Relaxed point defects in La6Pd16In7 (Fm-3m)

Each is one defect in a periodic cell, named by the atoms that it adds and removes. Nearby atoms may have rearranged, and its site needn't be the most stable one. Unless it was free, the lattice is the bulk crystal's, which may come from another functional.

One interstitial C atom (CIn14La12Pd32, net moment 1 μB), relaxed in r2SCAN with the lattice free:
59
Lattice="-6.6669 0 6.6669 6.6669 0 6.6669 0 13.3212 0" pbc="T T T"
Pd -1.607 5.063 1.638
Pd -1.607 8.302 1.638
Pd -2.211 2.259 2.242
Pd -2.211 11.107 2.242
La 0.024 0.022 2.95
In -3.31 0.022 3.341
In 0.024 3.367 3.336
In -3.31 6.683 3.341
In 0.024 9.998 3.336
La 0.024 6.683 3.994
Pd -4.409 2.259 4.44
Pd -2.26 4.402 4.39
Pd 2.308 4.402 4.39
Pd -2.26 8.963 4.39
Pd 2.308 8.963 4.39
Pd -4.409 11.107 4.44
Pd -1.61 1.663 5.041
Pd 1.657 1.663 5.041
Pd -5.013 5.063 5.044
Pd -5.013 8.302 5.044
Pd -1.61 11.703 5.041
Pd 1.657 11.703 5.041
La -3.701 0.022 6.674
In 0.024 0.022 6.674
La 3.748 0.022 6.674
La -6.643 2.993 6.674
In -3.315 3.367 6.674
In 3.362 3.367 6.674
La 0.024 4.012 6.674
In -6.643 6.683 6.674
La -2.657 6.683 6.674
C 0.024 6.683 6.674
La 2.704 6.683 6.674
La 0.024 9.353 6.674
In -3.315 9.998 6.674
In 3.362 9.998 6.674
La -6.643 10.372 6.674
Pd -1.61 1.663 8.308
Pd 1.657 1.663 8.308
Pd -5.013 5.063 8.305
Pd -5.013 8.302 8.305
Pd -1.61 11.703 8.308
Pd 1.657 11.703 8.308
Pd -4.409 2.259 8.908
Pd -4.409 11.107 8.908
Pd -2.26 4.402 8.958
Pd 2.308 4.402 8.958
Pd -2.26 8.963 8.958
Pd 2.308 8.963 8.958
La 0.024 6.683 9.354
In -3.31 0.022 10.008
In 0.024 3.367 10.012
In -3.31 6.683 10.008
In 0.024 9.998 10.012
La 0.024 0.022 10.398
Pd -2.211 2.259 11.107
Pd -2.211 11.107 11.107
Pd -1.607 5.063 11.71
Pd -1.607 8.302 11.71
